Relaxed surfaces of YPd (Cmcm)

Miller indices refer to the conventional cell with roughly a = 3.7 Å, b = 10.5 Å, c = 4.6 Å. A slab's termination, or an adsorbate's site, needn't be the most stable one. Unless it was free, the lattice is the bulk crystal's, which may come from another functional.

A (021) slab (6 Pd and 6 Y atoms), relaxed in RPBE:
12
Lattice="3.785 0 0 -1.8925 7.0563 0 0 0 25.2246" pbc="T T F"
Pd 0 2.464 7.749
Y 1.893 4.328 9.078
Y 1.893 0.775 9.262
Pd 0 2.584 10.619
Pd 0 5.52 11.065
Y 0 0.342 12.531
Y 1.893 3.687 12.693
Pd 0 5.565 14.159
Pd 1.893 1.444 14.606
Y 0 3.254 15.963
Y 1.893 6.757 16.147
Pd 1.893 1.565 17.475

A (021) slab with H added as an adsorbate (1 H, 12 Pd and 12 Y atoms), relaxed in RPBE with the first 12 atoms held:
25
Lattice="1.8925 7.0563 0 -7.5701 0 0 0 0 25.2246" pbc="T T F"
Pd -3.785 2.464 6.499
Pd 0 2.464 6.499
Y -5.678 4.328 7.828
Y -1.893 4.328 7.828
Y -5.678 0.775 8.012
Y -1.893 0.775 8.012
Pd -3.785 2.584 9.369
Pd 0 2.584 9.369
Pd -3.785 5.52 9.815
Pd 0 5.52 9.815
Y -3.785 0.342 11.281
Y 0 0.342 11.281
Y -5.676 3.672 11.449
Y -1.893 3.669 11.469
Pd -3.772 5.564 12.869
Pd -0.018 5.553 12.866
Pd -5.689 1.432 13.375
Pd -1.885 1.445 13.365
Y -3.878 3.286 14.781
Y 0.084 3.268 14.792
Y -1.889 6.752 14.849
Y -5.686 6.631 14.902
H -5.686 4.475 15.661
Pd -1.901 1.573 16.179
Pd -5.685 1.352 16.267

A (021) slab with H added as an adsorbate (1 H, 12 Pd and 12 Y atoms), relaxed in RPBE with the first 12 atoms held:
25
Lattice="1.8925 7.0563 0 -7.5701 0 0 0 0 25.2246" pbc="T T F"
Pd -3.785 2.464 6.499
Pd 0 2.464 6.499
Y -5.678 4.328 7.828
Y -1.893 4.328 7.828
Y -5.678 0.775 8.012
Y -1.893 0.775 8.012
Pd -3.785 2.584 9.369
Pd 0 2.584 9.369
Pd -3.785 5.52 9.815
Pd 0 5.52 9.815
Y -3.785 0.342 11.281
Y 0 0.342 11.281
Y -5.679 3.655 11.455
Y -1.895 3.683 11.453
Pd 0.012 5.595 12.754
Pd -3.803 5.527 12.952
Pd -5.723 1.387 13.376
Pd -1.85 1.43 13.368
Y -3.802 3.175 14.666
Y 0.012 3.331 14.768
Y -1.805 6.667 14.93
Y -5.766 6.689 14.962
H 0.003 5.406 15.809
Pd -5.662 1.499 16.199
Pd -1.907 1.651 16.229
